Relaxed structures: AgCu2I4

One point defect at a time was put into AgCu2I4: Ag-on-Cu antisite (site 1 of 2); Ag vacancy. The perfect cell has 35 atoms. Its lattice was held, and the atoms relaxed.

AgCu2I4 (I-4), relaxed in PBEsol:
{"group": "I-4", "cell": {"a": 6.038, "c": 11.738}, "sites": [["Ag", "2a", 0, 0, 0], ["Cu", "2b", 0, 0, 0.5], ["Cu", "2d", 0, 0.5, 0.75], ["I", "8g", 0.2325, 0.7619, 0.3663]]}

A neutral Ag-on-Cu antisite (site 1 of 2) in AgCu2I4 (I-4), 35-atom cell, relaxed in r2SCAN:
{"group": "I-4", "cell": {"a": 13.832, "c": 11.902}, "sites": [["Ag", "2a", 0, 0, 0], ["Ag", "2b", 0, 0, 0.5], ["Ag", "8g", 0.0975, 0.2984, 0.5011], ["Cu", "2d", 0, 0.5, 0.75], ["Cu", "8g", 0.0976, 0.7963, 0.2454], ["Cu", "8g", 0.1014, 0.3021, 0.9989], ["I", "8g", 0.04, 0.65, 0.1279], ["I", "8g", 0.0535, 0.1481, 0.3537], ["I", "8g", 0.0573, 0.1589, 0.8698], ["I", "8g", 0.0591, 0.6476, 0.6356], ["I", "8g", 0.2411, 0.743, 0.3698]]}

A neutral Ag-on-Cu antisite (site 1 of 2) in AgCu2I4 (I-4), 35-atom cell, relaxed in PBEsol:
{"group": "I-4", "cell": {"a": 13.501, "c": 11.738}, "sites": [["Ag", "2a", 0, 0, 0], ["Ag", "2b", 0, 0, 0.5], ["Ag", "8g", 0.0978, 0.2986, 0.5006], ["Cu", "2d", 0, 0.5, 0.75], ["Cu", "8g", 0.0981, 0.7967, 0.2457], ["Cu", "8g", 0.1012, 0.302, 0.9991], ["I", "8g", 0.0396, 0.6473, 0.1303], ["I", "8g", 0.0538, 0.1594, 0.868], ["I", "8g", 0.0559, 0.1473, 0.3529], ["I", "8g", 0.0593, 0.6505, 0.6365], ["I", "8g", 0.2426, 0.2552, 0.132]]}

A neutral Ag vacancy in AgCu2I4 (I-4), 35-atom cell, relaxed in r2SCAN:
{"group": "I-4", "cell": {"a": 13.832, "c": 11.902}, "sites": [["Ag", "8g", 0.0992, 0.8003, 0.2505], ["Cu", "2b", 0, 0, 0.5], ["Cu", "2c", 0, 0.5, 0.25], ["Cu", "8g", 0.1003, 0.797, 0.747], ["Cu", "8g", 0.1005, 0.3024, 0.9946], ["I", "8g", 0.0397, 0.1534, 0.881], ["I", "8g", 0.045, 0.6411, 0.1173], ["I", "8g", 0.0566, 0.6496, 0.6303], ["I", "8g", 0.0602, 0.1461, 0.3833], ["I", "8g", 0.2424, 0.7569, 0.8828]]}

A neutral Ag vacancy in AgCu2I4 (I-4), 35-atom cell, relaxed in PBEsol:
{"group": "I-4", "cell": {"a": 13.501, "c": 11.738}, "sites": [["Ag", "8g", 0.0984, 0.8005, 0.2507], ["Cu", "2b", 0, 0, 0.5], ["Cu", "2c", 0, 0.5, 0.25], ["Cu", "8g", 0.0999, 0.3024, 0.9943], ["Cu", "8g", 0.1004, 0.7964, 0.7475], ["I", "8g", 0.0392, 0.1503, 0.8824], ["I", "8g", 0.0484, 0.6408, 0.1157], ["I", "8g", 0.0538, 0.6461, 0.6325], ["I", "8g", 0.0614, 0.1489, 0.3849], ["I", "8g", 0.2429, 0.7542, 0.8847]]}
